Relaxed structures from a DFT study of gaseous P(vinyl)3; name: trivinylphosphine

They can include metastable forms and fragments. An ion may have rearranged or come apart. Learned potentials proposed many of the starting structures.

The neutral form of P(vinyl)3 (6 C, 9 H and 1 P atoms, singlet), relaxed in ωB97X-D3(BJ):
16
pbc="F F F"
P 0.84 0.411 0.446
C 1.371 -1.358 -1.679
C 1.464 -1.087 -0.374
H 1.836 -2.25 -2.11
H 0.837 -0.694 -2.368
H 2.025 -1.768 0.279
C -1.298 -0.103 2.203
C -0.048 -0.377 1.823
H -1.74 -0.568 3.091
H -1.926 0.603 1.649
H 0.554 -1.078 2.416
C -0.668 2.092 -1.14
C -0.537 0.858 -0.646
H -1.5 2.366 -1.798
H 0.058 2.877 -0.901
H -1.268 0.077 -0.892

The cation of P(vinyl)3 (6 C, 9 H and 1 P atoms, charge +1, doublet), relaxed in ωB97X-D3(BJ):
16
pbc="F F F"
P 0.347 -0.028 0.393
C 1.887 -1.1 -1.568
C 1.505 -1.153 -0.276
H 2.636 -1.796 -1.958
H 1.46 -0.376 -2.271
H 1.955 -1.861 0.428
C -1.661 -0.096 2.207
C -0.49 -0.629 1.804
H -2.163 -0.465 3.107
H -2.154 0.712 1.655
H 0.014 -1.414 2.378
C -0.435 2.042 -1.194
C -0.69 0.791 -0.792
H 0.41 2.621 -0.806
H -1.077 2.533 -1.933
H -1.543 0.218 -1.175
